Relaxed structures: Nb3Pb on amorphous HfSiO4

The learned potential PET-MAD made the oxide and the electrode by melting and quenching. DFT then relaxed the atoms toward forces of 0.1 eV/Å.

A periodic stack of oxide and electrode (Hf19Nb44O76Pb14Si19), relaxed in r2SCAN:
172
Lattice="10.5 0 0 0 10.5 0 0 0 27.5542" pbc="T T T"
O 7.324 6.839 0.021
O 0.987 0.743 0.303
O 6.828 2.259 0.281
Si 9.998 1.497 0.391
O 1.946 8.722 0.506
O 5.663 8.944 0.485
Hf 5.728 0.692 1.012
Hf 10.266 7.912 1.036
Si 6.971 8.067 1.032
O 3.833 6.439 1.106
O 8.427 8.801 1.129
O 0.39 6.054 1.329
O 3.695 0.668 1.542
O 5.788 4.767 1.493
O 9.436 1.526 1.883
O 8.862 4.36 1.962
Si 4.322 5.235 2.038
Hf 1.975 10.108 2.041
Hf 7.091 3.467 2.093
O 3.313 3.956 2.098
O 7.001 0.102 2.304
O 0.097 9.392 2.383
O 5.524 2.134 2.491
Si 9.938 5.416 2.489
O 6.616 7.473 2.508
O 9.137 6.851 2.769
Hf 3.646 2.23 2.937
Hf 8.825 10.341 3.033
O 2.793 8.819 3.246
O 1.873 1.061 3.501
O 4.391 5.793 3.538
Si 7.807 7.379 3.623
O 0.171 5.036 3.875
O 6.836 3.907 4.027
O 8.217 8.801 4.164
O 9.32 0.634 4.791
O 7.522 6.326 4.793
Si 2.589 8.483 4.818
O 3.703 1.904 4.913
Si 2.375 1.009 5.112
Si 4.04 5.979 5.091
O 1.216 7.65 5.075
Si 6.785 4.946 5.249
O 3.834 7.578 5.356
O 2.678 5.202 5.523
Hf 0.828 5.768 5.57
O 2.552 9.95 5.559
O 5.32 5.348 5.84
O 1.254 1.664 6.057
Hf 10.037 0.912 6.529
O 7.536 4.377 6.545
O 10.129 4.794 6.863
O 9.064 2.372 7.273
Si 8.841 3.983 7.375
Pb 0.625 7.412 8.61
Pb 3.768 8.275 8.704
Pb 3.926 5.219 8.829
Pb 5.208 2.188 8.961
O 8.496 4.118 8.977
Pb 0.879 0.03 9.17
Pb 6.851 7.294 9.194
Nb 8.52 9.619 9.791
Nb 8.309 2.059 10.039
Nb 9.411 5.576 10.349
Nb 6.746 4.564 10.413
Nb 5.812 9.91 10.358
Pb 0.848 3.341 10.848
Nb 1.901 6.126 11.223
Nb 3.087 1.246 11.283
Nb 10.232 8.368 11.258
Nb 2.607 9.138 11.251
Nb 3.837 3.846 11.4
Nb 4.669 6.759 11.486
Nb 6.006 1.945 11.789
Nb 0.152 0.676 11.994
Nb 7.549 7.539 12.152
Nb 8.753 2.821 12.438
Nb 8.087 10.436 12.365
Nb 10.035 5.651 12.803
Nb 5.056 9.716 12.789
Nb 6.384 4.565 13.011
Nb 2.417 7.651 13.54
Nb 2.056 10.473 13.723
Nb 3.25 5.086 13.754
Nb 1.154 2.961 13.917
Nb 10.112 8.581 13.913
Nb 4.008 2.298 14.05
Nb 5.306 7.09 14.14
Nb 6.634 1.54 14.5
Nb 8.043 6.407 14.727
Nb 7.258 9.174 14.724
Nb 8.757 3.7 14.802
Nb 9.637 0.837 14.977
Nb 0.477 5.875 15.271
Nb 4.233 9.631 15.357
Nb 5.751 4.535 15.582
Nb 1.906 1.32 16.184
Nb 3.343 6.742 16.167
Nb 1.303 8.943 16.155
Nb 2.7 3.991 16.332
Nb 9.119 8.215 16.694
Nb 6.198 7.462 16.768
Nb 0.038 3.379 16.853
Nb 7.125 0.09 16.982
Pb 4.746 1.824 17.041
Nb 7.753 2.54 17.145
Nb 8.354 5.297 17.259
Pb 9.98 0.492 17.995
Pb 0.929 6.398 18.08
Pb 3.806 9.017 18.231
Pb 4.812 5.06 18.272
O 7.711 7.219 18.395
Pb 1.933 2.588 19.107
Pb 9.32 3.78 19.529
Si 7.376 7.657 19.948
O 7.242 9.29 19.943
O 6.085 6.969 20.625
O 8.63 7.222 20.899
O 2.945 5.471 21.217
Hf 4.954 5.5 21.336
O 5.945 3.805 21.399
Hf 6.987 0.002 21.452
O 5.127 0.447 21.49
O 10.455 9.066 21.527
O 0.472 6.42 21.605
Si 9.893 7.583 21.789
O 7.804 1.825 21.931
Si 1.676 5.498 22.174
O 2.665 10.105 22.197
Hf 9.678 2.997 22.405
O 1.04 4.008 22.443
Si 3.902 0.588 22.539
Si 6.843 3.128 22.542
O 0.4 1.41 22.672
O 3.293 2.067 22.75
O 7.477 9.196 22.807
O 8.112 4.061 22.968
Hf 0.891 10.004 22.969
O 4.792 5.756 23.267
O 9.563 7.676 23.461
O 2.008 6.085 23.668
O 5.98 2.648 23.793
O 4.555 0.063 23.97
Hf 1.84 2.64 23.963
Si 8.059 8.259 23.992
O 7.32 6.913 24.389
O 10.269 3.128 24.538
O 1.496 8.776 24.484
O 10.356 0.115 24.914
Hf 3.826 5.519 24.937
O 7.904 1.357 25.037
O 2.769 3.864 25.076
O 2.401 0.997 25.183
Hf 0.806 6.916 25.156
O 8.188 9.214 25.287
Si 3.94 0.391 25.411
Si 8.848 0.184 25.541
Hf 6.468 2.604 25.749
O 5.432 4.408 25.817
O 10.24 5.384 25.839
Si 9.667 3.871 25.869
O 8.021 4.089 25.917
Hf 6.819 5.891 25.97
O 5.034 6.914 25.996
O 2.509 6.735 26.13
O 5.006 1.186 26.337
O 3.454 9.598 26.265
Hf 1.332 9.849 26.275
O 0.014 8.215 26.575
O 9.095 0.401 27.121
O 10.063 2.916 27.137
Hf 3.853 7.814 27.334

A periodic stack of oxide and electrode (Hf19Nb44O76Pb14Si19), relaxed in r2SCAN:
172
Lattice="10.5 0 0 0 10.5 0 0 0 27.4357" pbc="T T T"
Hf 10.219 4.534 0.274
O 2.785 10.261 0.428
O 1.672 4.159 0.523
O 5.452 0.582 0.597
O 9.12 0.807 0.682
O 4.127 5.069 0.686
O 2.063 7.396 0.673
O 3.734 2.434 1.064
Si 3.087 3.972 1.222
O 7.867 8.686 1.169
Hf 6.041 9.212 1.221
Hf 1.472 9.219 1.444
Hf 8.947 7.153 1.701
O 10.074 2.967 1.863
Si 9.882 1.38 1.984
O 6.319 3.564 2.039
O 7.282 6.124 2.133
O 9.95 5.379 2.201
O 0.76 0.573 2.282
Hf 5.392 1.91 2.252
O 4.959 8.474 2.709
O 6.656 0.322 2.769
O 3.032 4.092 2.822
O 10.357 8.311 2.798
Si 6.787 4.839 2.973
O 2.728 9.752 3.28
O 9.025 1.235 3.359
Hf 9.933 4.062 3.771
O 8.002 4.225 3.831
Si 7.806 0.288 3.922
Si 3.978 8.837 3.898
O 5.548 5.242 3.956
O 4.719 1.887 4.094
O 8.308 9.26 4.134
Si 2.298 4.072 4.239
Hf 1.611 0.632 4.342
O 1.35 2.693 4.289
Si 9.841 8.721 4.325
O 1.18 5.235 4.353
O 3.243 7.614 4.667
O 0.194 9.958 4.893
O 4.752 9.7 5.043
O 7.329 0.998 5.274
O 3.458 4.174 5.341
O 9.857 7.418 5.255
Si 4.954 4.874 5.417
Hf 5.672 1.833 5.821
O 9.827 4.368 5.773
O 2.587 0.272 5.971
O 5.887 3.76 6.117
Hf 0.211 5.985 6.28
O 4.739 6.24 6.269
Si 3.409 7.186 6.255
Si 3.938 10.015 6.458
O 2.084 6.453 6.753
O 3.68 8.557 7.115
O 4.842 0.629 7.171
Pb 4.911 4.608 8.908
Pb 9.677 6.212 9.266
Pb 7.105 8.436 9.36
Pb 5.966 1.871 9.797
Pb 10.301 9.405 10.038
Pb 9.074 2.978 10.129
Pb 2.232 4.187 10.422
Pb 3.288 9.832 10.509
Pb 4.363 6.95 10.99
Nb 7.1 5.676 11.055
Nb 7.999 0.386 11.212
Nb 0.903 1.436 11.207
Nb 1.466 7.345 11.425
Nb 4.857 3.919 11.894
Nb 8.835 7.473 11.896
Nb 10.497 4.92 11.992
Nb 6.472 8.928 12.267
Nb 4.753 1.036 12.405
Nb 7.24 3.243 12.555
Nb 9.649 9.954 13.11
Nb 1.798 10.428 13.1
Nb 9.721 2.317 13.3
Nb 2.438 2.787 13.277
Nb 2.989 5.489 13.445
Nb 5.952 6.321 13.484
Nb 0.442 7.27 13.837
Nb 3.356 8.159 13.756
Nb 6.918 0.897 13.942
Nb 8.591 5.343 13.903
Nb 5.437 3.665 14.668
Nb 0.595 4.392 14.793
Nb 8.295 8.22 14.815
Nb 3.56 0.756 14.915
Nb 5.668 9.124 14.937
Nb 0.689 1.672 15.443
Nb 8.328 3.127 15.684
Nb 0.822 9.337 15.824
Nb 8.438 0.329 15.989
Nb 2.065 6.418 15.965
Nb 3.171 3.54 16.124
Nb 4.666 6.494 16.127
Nb 7.223 6.16 16.186
Nb 9.964 6.385 16.53
Nb 5.429 1.446 16.625
Nb 3.619 8.954 16.886
Nb 6.414 8.954 17.431
Nb 2.439 0.982 17.564
Nb 0.946 3.608 17.596
Nb 5.859 4.045 17.601
Nb 8.987 8.553 17.642
Nb 10.194 0.799 17.882
Nb 1.262 8.282 18.223
Pb 8.747 4.452 18.398
Pb 3.066 5.562 18.649
Pb 7.372 1.491 18.881
Nb 4.222 2.819 19.008
Pb 6.192 6.588 19.154
O 9.934 9.566 19.272
Pb 4.594 10.415 19.331
Si 0.176 9.913 20.642
O 0.372 1.024 20.68
O 1.415 8.866 20.742
O 4.899 3.083 21.285
O 10.456 6.296 21.438
O 8.143 4.939 21.464
O 10.399 3.514 21.584
O 2.324 2.518 21.71
Si 0.741 2.159 21.815
Hf 6.22 4.602 21.873
Si 9.663 4.952 21.931
O 9.872 9.355 21.993
Si 3.83 2.39 22.294
Hf 0.909 7.742 22.384
O 4.069 0.816 22.63
O 4.967 5.933 22.585
O 2.845 8.398 22.98
O 0.409 1.305 23.185
O 1.768 6.029 23.415
O 9.788 5.089 23.582
O 4.006 3.247 23.669
O 6.874 4.12 23.681
Hf 3.704 6.713 23.823
Hf 9.115 9.635 23.822
O 7.446 0.267 23.866
Hf 3.819 9.925 23.929
O 7.9 8.081 23.997
O 1.302 3.531 24.196
Si 0.754 5.019 24.273
O 0.157 8.258 24.311
O 5.155 8.299 24.312
Hf 1.089 1.761 25.013
Si 6.642 7.994 25.009
O 2.51 0.258 25.143
Si 3.989 3.65 25.233
Si 6.756 0.335 25.315
O 5.13 0.512 25.287
O 3.762 5.275 25.338
O 9.835 0.323 25.407
Hf 6.957 4.547 25.571
O 6.531 6.509 25.64
O 2.7 7.599 25.573
O 0.661 5.515 25.805
O 2.908 2.645 25.956
O 5.385 3.376 26.007
O 6.935 9.325 25.994
O 7.591 1.454 26.169
Hf 0.731 7.612 26.234
O 10.314 2.458 26.484
Si 9.167 1.275 26.575
O 8.463 4.24 26.741
Hf 3.826 1.029 26.912
Hf 3.684 6.734 27.163
O 9.769 6.63 27.426
O 5.013 8.068 27.42
O 0.266 9.148 27.366

A periodic stack of oxide and electrode (Hf19Nb44O76Pb14Si19), relaxed in r2SCAN:
172
Lattice="10.5 0 0 0 10.5 0 0 0 26.9229" pbc="T T T"
O 5.559 9.478 0.194
Hf 1.174 2.245 0.279
O 3.49 5.377 0.328
Hf 10.216 6.007 0.608
O 9.788 1.858 0.652
O 1.189 7.384 0.754
Si 2.11 8.705 0.781
O 8.041 9.518 0.995
O 5.7 7.038 1.303
Si 5.124 8.557 1.46
O 8.825 6.877 1.564
O 3.513 8.416 1.611
O 1.318 9.932 1.56
Hf 4.53 5.593 1.887
O 2.237 2.335 1.977
O 7.614 2.705 2.002
O 0.275 4.676 2.033
O 4.79 3.435 2.186
O 4.508 0.942 2.662
Si 3.617 2.266 2.722
Hf 8.151 8.384 2.672
Si 6.339 3.305 2.801
O 5.888 9.011 2.83
O 6.516 4.894 3.15
Si 0.607 9.941 3.052
O 9.964 8.836 3.196
O 10.49 0.899 3.365
O 3.405 5.975 3.398
Si 0.113 4.787 3.62
O 7.752 0.005 3.712
Hf 8.741 1.681 3.687
Hf 5.739 0.192 4.037
O 9.019 4.697 3.975
O 6.347 2.388 4.11
O 1.772 9.594 4.12
O 0.869 6.115 4.186
O 7.641 7.039 4.186
O 3.371 2.668 4.291
Si 7.611 5.467 4.335
O 0.794 3.513 4.407
Si 2.425 6.159 4.669
O 4.175 9.838 5.065
Si 2.192 3.342 5.227
Si 2.725 9.146 5.314
O 2.758 7.534 5.436
O 8.541 2.169 5.53
O 2.665 4.855 5.638
O 7.104 4.776 5.742
O 5.862 0.898 5.97
Hf 6.806 2.72 6.386
O 2.17 2.292 6.451
Hf 3.901 1.018 6.639
O 2.408 9.896 6.728
Pb 9.766 7.176 7.037
O 4.782 2.928 7.129
Pb 9.937 10.312 7.131
Nb 7.403 5.493 7.851
Pb 5.09 7.455 8.09
Nb 4.729 4.588 8.428
Nb 1.744 2.158 8.595
Pb 7.227 0.69 8.735
Pb 10.068 4.124 8.659
Pb 1.814 6.805 8.708
Nb 7.818 8.326 8.856
Nb 2.257 10.148 8.862
Nb 4.553 1.947 9.253
Nb 7.395 3.587 9.566
Nb 9.988 0.979 9.898
Nb 10.228 8.674 9.998
Nb 4.874 9.651 9.992
Nb 2.39 4.159 10.076
Nb 9.021 6.317 10.684
Nb 6.314 6.405 10.71
Nb 3.681 6.368 10.982
Nb 7.544 9.264 11.231
Nb 4.973 3.602 11.276
Nb 2.211 1.341 11.396
Nb 2.09 9.013 11.354
Nb 7.493 1.674 11.534
Nb 10.36 3.263 11.634
Nb 1.081 6.317 11.732
Nb 4.78 0.679 12.237
Nb 7.753 4.386 12.338
Nb 10.009 0.334 12.426
Nb 4.922 8.456 12.642
Nb 2.557 4.149 12.947
Nb 10.004 8.285 13.098
Nb 7.562 7.075 13.23
Nb 5.203 5.507 13.321
Nb 5.888 2.572 13.837
Nb 10.058 5.349 13.921
Nb 2.857 7.088 13.904
Nb 2 9.971 13.922
Nb 7.309 10.154 13.856
Nb 0.858 2.201 14.146
Nb 8.746 2.406 14.168
Nb 3.396 2.068 14.664
Nb 4.623 10.239 15.123
Nb 5.633 7.58 15.246
Nb 7.338 4.845 15.254
Nb 9.677 10.382 15.325
Nb 4.671 4.561 15.778
Nb 8.485 7.462 15.751
Pb 0.74 7.854 15.873
Pb 1.843 4.636 16.017
Nb 6.913 2.026 16.113
Pb 1.798 0.518 16.785
Pb 9.577 3.503 16.817
Pb 7.146 9.778 16.928
Pb 3.438 7.899 17.177
Pb 4.395 2.137 17.651
Pb 6.505 6.124 17.753
O 1.333 5.027 20.081
O 0.546 7.972 20.086
Si 0.652 6.413 20.56
O 3.419 0.069 20.726
O 9.601 5.974 20.736
O 8.797 9.35 20.713
O 6.136 9.709 20.664
O 1.984 2.302 21.148
O 0.764 10.367 21.114
O 6.414 4.489 21.247
Si 10.347 9.025 21.154
Si 2.103 0.722 21.433
O 4.214 8.13 21.423
Si 7.393 8.956 21.399
Si 4.636 9.678 21.35
O 7.18 7.353 21.634
Hf 8.001 5.47 21.708
Hf 1.653 4.143 21.899
O 1.619 6.554 21.944
O 3.5 4.818 22.055
O 8.764 3.757 22.616
O 10.2 8.328 22.624
O 8.222 1.023 22.821
Hf 5.222 4.087 22.755
O 4.819 10.32 22.843
Hf 3.628 6.916 22.855
O 7.212 9.289 23.018
O 2.298 0.644 23.131
O 0.126 2.044 23.096
Si 9.029 2.292 23.241
O 6.052 2.388 23.196
O 0.34 5.07 23.368
O 5.405 5.986 23.405
O 2.301 8.481 23.539
Hf 6.488 0.626 23.809
O 8.009 5.958 23.755
Hf 0.769 7.122 23.815
O 2.23 3.217 23.867
Hf 6.669 7.55 23.943
Si 1.464 1.802 23.982
O 4.758 8.21 24.314
O 2.545 6.147 24.473
Hf 3.463 9.738 24.566
Hf 9.329 4.777 24.674
O 8.819 2.701 24.84
O 4.625 3.801 24.847
O 4.687 0.961 25.104
O 1.263 1.218 25.447
O 10.184 6.493 25.45
Hf 2.799 4.535 25.6
O 7.339 8.279 25.617
O 7.377 0.433 25.726
Si 4.731 2.441 25.819
O 0.948 4.046 26.32
O 2.572 9.252 26.253
O 3.293 2.638 26.551
O 8.734 4.507 26.647
Si 7.144 9.559 26.605
O 6.09 2.651 26.654
Hf 8.126 2.57 26.804

A periodic stack of oxide and electrode (Hf19Nb44O76Pb14Si19), relaxed in r2SCAN:
172
Lattice="10.5 0 0 0 10.5 0 0 0 26.9057" pbc="T T T"
O 8.847 2.353 0.062
O 3.548 3.479 0.052
Si 10.45 2.189 0.161
O 0.273 0.599 0.443
O 1.64 5.393 0.565
O 9.371 7.226 0.586
Hf 4.549 1.669 0.801
O 3.096 10.42 0.786
O 6.226 2.723 0.855
Si 7.772 3.038 1.071
O 8.116 4.596 1.162
Hf 0.693 6.988 1.296
O 6.428 7.538 1.396
O 0.496 2.896 1.549
O 8.965 9.627 1.579
O 3.839 5.646 1.672
Si 10.388 10.252 1.776
Hf 2.457 3.891 1.93
O 1.121 9.101 1.994
Hf 8.092 6.338 2.08
O 5.802 0.46 2.227
Si 2.73 9.652 2.168
O 3.333 2.209 2.254
O 3.868 8.558 2.293
O 8.126 2.209 2.536
O 9.978 6.292 2.839
O 10.43 0.604 3.155
Si 6.803 1.328 3.197
Si 3.65 6.079 3.258
Hf 5.626 8.598 3.304
O 2.071 6.652 3.395
O 1.107 4.17 3.515
Hf 10.26 2.696 3.566
O 7.351 5.294 3.631
O 2.557 10.448 3.582
O 7.669 7.93 3.661
O 3.523 4.515 3.809
O 4.861 6.883 3.927
O 6.075 2.446 4.08
O 7.495 0.203 4.153
Hf 0.478 5.862 4.602
O 9.431 4.146 4.732
O 10.183 8.471 4.817
O 4.791 9.644 4.759
Si 3.488 0.057 5.008
O 1.03 2.014 4.961
Si 8.019 4.96 5.03
Si 8.611 7.999 5
Hf 0.566 10.418 5.054
O 3.844 1.591 5.348
Hf 2.655 3.483 5.385
O 8.836 6.412 5.509
Si 7.845 0.114 5.777
O 9.408 0.549 5.913
Hf 5.753 2.695 5.996
O 1.527 5.015 5.974
O 7.831 8.982 6.039
O 2.276 10.034 5.975
O 7.112 4.193 6.085
O 4.181 3.787 6.511
O 6.804 1.047 6.554
Pb 3.897 0.08 8.88
Pb 1.505 2.893 9.562
Pb 8.118 0.905 9.784
Pb 5.285 8.044 9.932
Pb 0.561 10.303 9.896
Pb 3.956 5.417 9.958
Pb 5.266 2.418 10.347
Pb 9.995 7.579 10.644
Nb 2.571 8.469 11.432
Nb 2.847 0.789 11.628
Pb 9.165 4.516 11.644
Nb 7.252 6.977 11.788
Nb 5.702 10.196 11.862
Nb 10.481 1.852 12.071
Nb 1.53 5.888 12.062
Nb 2.923 3.704 12.162
Nb 8.485 9.688 12.391
Nb 7.552 2.143 12.511
Nb 6.046 4.454 12.49
Nb 4.428 6.857 12.845
Nb 0.63 9.51 13.084
Nb 4.685 2.027 13.427
Nb 9.226 6.864 13.625
Nb 3.668 9.636 13.834
Nb 1.917 1.772 14.123
Nb 0.676 4.383 14.198
Pb 6.53 8.468 14.186
Nb 3.571 4.811 14.536
Nb 6.95 0.673 14.571
Nb 9.8 1.25 14.644
Nb 1.659 7.378 14.602
Nb 8.45 3.66 14.654
Nb 6.538 5.737 14.823
Nb 9.364 9.239 15.374
Nb 5.861 3.031 15.594
Nb 4.261 7.548 15.762
Nb 1.965 9.976 15.813
Nb 9.578 6.177 16.055
Nb 3.134 2.632 16.387
Nb 5.321 10.454 16.602
Nb 0.091 3.319 16.779
Nb 1.755 5.617 16.825
Nb 7.149 7.371 16.987
Nb 7.921 1.61 17.125
Nb 4.633 5.18 17.213
Nb 7.528 4.308 17.349
Nb 0.108 0.64 17.45
Nb 10.468 8.305 17.616
Nb 2.611 8.193 17.949
Nb 7.757 9.772 18.037
Nb 5.026 2.81 18.496
Nb 5.175 8.393 18.456
Pb 3.102 0.495 18.591
Nb 9.712 5.65 18.603
Nb 2.041 3.4 18.678
Pb 9.291 2.823 19.454
Pb 6.668 5.955 19.626
Pb 3.433 5.969 19.696
O 9.893 8.26 19.739
Si 1.009 7.541 20.149
O 7.715 9.561 20.439
O 0.262 6.016 20.474
O 4.654 2.946 20.701
O 6.623 1.31 20.932
O 1.801 3.059 20.877
Si 9.152 8.955 21.027
O 9.944 10.242 21.545
O 1.25 8.198 21.611
O 5.422 9.305 21.625
Si 6.732 10.309 21.559
Si 5.878 2.542 21.697
Hf 0.692 4.435 21.707
O 2.524 0.275 21.972
Hf 3.135 2.077 22.019
O 8.892 7.855 22.147
O 6.657 3.795 22.31
O 2.29 5.295 22.506
Hf 0.998 9.883 22.718
O 3.962 7.332 22.818
O 5.021 1.801 22.908
Si 5.215 8.374 22.985
O 7.196 10.491 23.091
O 10.441 3.497 23.274
O 6.485 7.497 23.349
Si 3.343 5.991 23.46
O 2.367 2.681 23.716
O 0.459 0.9 23.948
Hf 8.464 7.371 24.014
Si 0.81 2.443 24.165
Hf 6.473 4.463 24.185
O 4.415 5.032 24.234
O 4.795 9.45 24.186
O 0.039 6.911 24.336
O 8.085 5.457 24.369
O 1.979 8.926 24.392
Hf 6.118 0.826 24.607
O 2.533 6.399 24.884
O 6.617 2.706 24.959
Si 1.292 7.542 25.026
O 9.25 9.042 24.973
O 4.361 0.828 25.807
O 0.692 2.762 25.781
Hf 3.471 9.494 25.758
O 7.147 7.7 25.87
O 6.984 0.025 26.186
Hf 3.619 5.353 26.458
O 5.641 5.633 26.452
O 4.457 7.899 26.469
O 1.517 7.989 26.582
Hf 8.314 9.169 26.605
Si 5.909 7.2 26.765

A periodic stack of oxide and electrode (Hf19Nb44O76Pb14Si19), relaxed in r2SCAN:
172
Lattice="10.5 0 0 0 10.5 0 0 0 27.6092" pbc="T T T"
O 10.004 7.322 0.025
Hf 8.236 5.698 0.195
O 9.762 2.418 0.441
O 1.182 9.613 0.369
O 6.789 4.4 0.495
O 4.041 8.101 0.489
Si 5.529 3.458 0.819
O 4.091 4.331 0.95
O 9.173 10.092 1.465
Hf 0.788 6.402 1.567
O 2.864 6.254 1.745
O 7.361 6.946 1.684
O 9.575 5.364 1.942
Si 4.355 8.68 2.029
Hf 7.539 8.933 1.956
O 5.714 9.582 1.965
Si 1.484 9.674 1.975
Hf 9.611 1.468 2.125
O 5.641 2.725 2.226
O 1.476 4.252 2.18
Si 3.046 4.699 2.231
O 3.031 9.546 2.36
O 0.652 8.36 2.51
O 0.908 0.522 2.688
O 7.79 1.458 2.879
O 4.686 7.525 3.088
Si 6.764 2.612 3.407
O 7.528 4.063 3.493
Hf 7.597 6.078 3.644
O 3.718 4.347 3.656
O 0.956 6.295 3.66
O 8.454 8.193 3.661
O 10.187 2.479 3.782
Hf 10.483 4.496 3.798
Hf 10.309 7.785 4.468
O 9.268 5.89 4.711
Hf 1.164 1.346 4.826
O 6.028 2.193 4.769
O 3.111 1.413 4.908
O 1.508 3.831 4.968
O 6.322 6.431 4.995
Hf 4.527 7.264 5.097
O 3.721 9.149 5.07
Si 2.989 4.463 5.168
O 0.438 9.904 5.262
O 3.06 6.026 5.483
Hf 4.594 1.854 6.069
O 3.764 3.664 6.367
O 0.075 7.787 6.412
O 0.779 1.682 6.657
Si 3.71 9.282 6.672
Si 0.427 9.341 6.917
O 4.535 7.958 7.064
O 4.448 0.141 7.218
O 2.153 9.291 7.253
Pb 0.065 4.553 7.816
Pb 7.512 1.95 7.971
Pb 5.838 5.577 8.201
Nb 1.223 1.79 8.553
Pb 8.313 7.65 8.64
Nb 3.377 3.403 8.802
Pb 2.336 6.197 8.825
Nb 4.216 0.88 9.262
Nb 1.934 9.768 9.373
Nb 9.83 10.119 9.565
Nb 8.508 4.765 9.781
Nb 5.812 3.333 10.11
Pb 5.53 8.659 10.145
Nb 9.481 2.253 10.157
Nb 10.223 6.878 10.767
Nb 6.939 0.682 10.885
Nb 0.826 4.28 11.031
Nb 1.669 1.505 11.249
Nb 3.977 5.103 11.182
Nb 6.83 6.103 11.173
Nb 2.605 7.577 11.277
Nb 7.89 3.17 11.989
Nb 8.137 8.427 11.954
Nb 0.818 9.247 12.002
Nb 3.702 10.063 12.041
Nb 4.863 1.842 12.427
Nb 9.24 0.302 12.705
Nb 4.929 7.225 12.753
Nb 9.198 5.534 12.962
Pb 2.775 3.505 13.302
Nb 5.865 4.367 13.322
Nb 10.416 2.774 13.387
Nb 6.192 9.659 13.369
Nb 1.555 6.155 13.471
Nb 1.807 0.722 14.024
Nb 7.223 1.58 14.052
Nb 10.169 8.252 14.085
Nb 7.169 6.763 14.332
Nb 2.828 8.584 14.373
Nb 4.035 5.588 15.05
Nb 8.349 3.918 15.057
Nb 4.697 0.315 15.239
Nb 8.038 9.386 15.377
Nb 9.772 1.186 15.549
Nb 4.753 2.743 15.453
Nb 0.996 4.274 15.468
Nb 5.2 8.066 15.731
Nb 9.612 6.312 15.856
Nb 6.287 4.9 16.529
Nb 2.013 6.707 16.502
Pb 0.344 9.199 16.788
Pb 2.062 1.503 16.972
Pb 7.115 1.732 17.112
Pb 7.443 7.391 17.517
Pb 3.174 4.189 17.773
Pb 3.402 9.225 17.782
Pb 9.575 3.809 17.851
Nb 4.621 6.579 18.067
O 4.954 6.375 20.209
O 9.794 9.62 20.404
O 7.867 7.559 20.457
O 7.592 4.568 21.045
O 1.47 1.32 21.141
Hf 3.451 5.276 21.076
O 3.167 3.37 21.207
Si 9.024 8.427 21.179
Hf 6.636 6.246 21.308
O 4.135 0.904 21.537
O 9.123 2.323 21.497
Hf 10.19 0.678 21.569
Si 2.864 1.872 21.706
O 1.847 6.135 21.67
Si 8.771 3.848 21.901
O 10.114 4.756 21.882
O 10.085 7.422 21.87
Si 0.375 6.104 22.359
O 8.286 9.322 22.366
O 4.803 5.492 22.692
O 7.027 7.098 23.039
O 5.729 9.381 23.075
Hf 5.016 0.649 23.298
O 6.654 1.669 23.337
Si 7.16 8.671 23.349
O 0.114 0.041 23.358
O 2.86 1.877 23.405
O 8.193 3.863 23.431
O 0.514 6.123 23.973
O 3.024 4.324 24.086
Si 7.107 2.956 24.217
Si 4.566 4.891 24.228
O 5.699 3.744 24.46
Si 2.346 2.934 24.576
O 0.761 2.981 24.796
Si 0.561 10.104 24.825
O 7.656 8.9 24.875
O 2.15 10.081 25.028
O 4.652 0.633 25.3
O -0.001 8.62 25.388
O 7.909 2.538 25.56
O 4.511 5.713 25.621
Hf 0.538 6.62 25.847
O 10.213 0.511 25.951
O 3.018 2.572 26.005
O 5.323 8.559 25.959
Hf 9.752 2.865 26.133
O 2.436 7.557 26.073
Si 6.885 8.284 26.173
Hf 3.521 9.353 26.34
O 9.596 4.896 26.437
O 7.292 6.746 26.433
Si 4.157 1.566 26.556
O 5.337 2.43 27.212
Hf 3.498 6.29 27.239
Hf 9.801 9.422 27.232
O 1.587 5.6 27.291
O 7.676 9.067 27.413
O 3.586 0.436 27.541
